Monoclinic Cs2SeTeS from first principles

This crystal was derived from Cs2SeS2 (Cmc21; itself a constructed crystal) by replacing 50% of the S by Te in an ordered pattern.

Method
The geometry is from HSE06 (VASP, 450 eV cutoff) under symmetry constraints. Values from r2SCAN (VASP) and the machine-learned potential MACE-MPA-0 follow a separate relaxation.

Computing times, on virtual CPUs of a shared AMD EPYC server
Method | k-points | One run
HSE06 (VASP) | 3×3×2 | 5.9 min on 8 CPUs
r2SCAN (VASP) | 4×4×3 | 4.5 min on 2 CPUs
rSCAN (VASP) | 4×4×3 | 10 min on 1 CPU
HSEsol (VASP) | 2×2×2 | 3.6 min on 4 CPUs
MACE-MPA-0 | n/a | under 1 s on 1 CPU
One run is the wall time to compute the 10-atom cell from scratch, at fixed geometry with those k-points, plus any analysis of its bands, orbitals and charges, which differs between methods. Semilocal runs correct the energies, forces and stresses of HSE06 (VASP) for a coarse k-mesh, and a single run's time leaves them out.

Spin-orbit coupling is left out of the properties listed below, though the crystal holds Te. The formation energy's elemental references include the S8 molecule. The HSE06 k-mesh is coarse, which can put its gap about 0.05 eV off.

Properties
Property | Method and value
Band gap (eV) | HSE06 gives 1.65, r2SCAN gives 0.97
Formation energy (eV/atom) | HSE06 gives −0.850, r2SCAN gives −0.930, MACE-MPA-0 gives −0.800
Volume per atom (Å³) | HSE06 gives 42.42, r2SCAN gives 41.44, MACE-MPA-0 gives 43.85
Bulk modulus (GPa) | MACE-MPA-0 gives 11

In HSE06 the gap is indirect. PBEsol in the program GPAW disagrees on the volume per atom, giving 38.15 Å³.

Stability
At 0 K, MACE-MPA-0 finds no imaginary vibration in a supercell of 80 atoms. Its HSE06 energy of mixing from Cs2SeS2 and Cs2SeTe2 in the Cmc21 structure is +18 meV/atom.

Structure
The crystal is monoclinic (Cc). Its primitive cell in extended XYZ format, in Å:
10
Lattice="0.1591 5.9838 -4.1722 0.1591 -5.9838 -4.1722 -8.5083 0 0.3364" pbc="T T T"
Te -2.727 1.896 -6.039
Te -6.981 -1.896 -5.871
S -6.988 -1.895 -2.041
S -2.734 1.895 -2.209
Se -1.383 2.389 -3.886
Se -5.637 -2.389 -3.718
Cs -4.019 4.905 -4.108
Cs -8.273 -4.905 -3.939
Cs -5.976 1.213 -3.922
Cs -1.722 -1.213 -4.091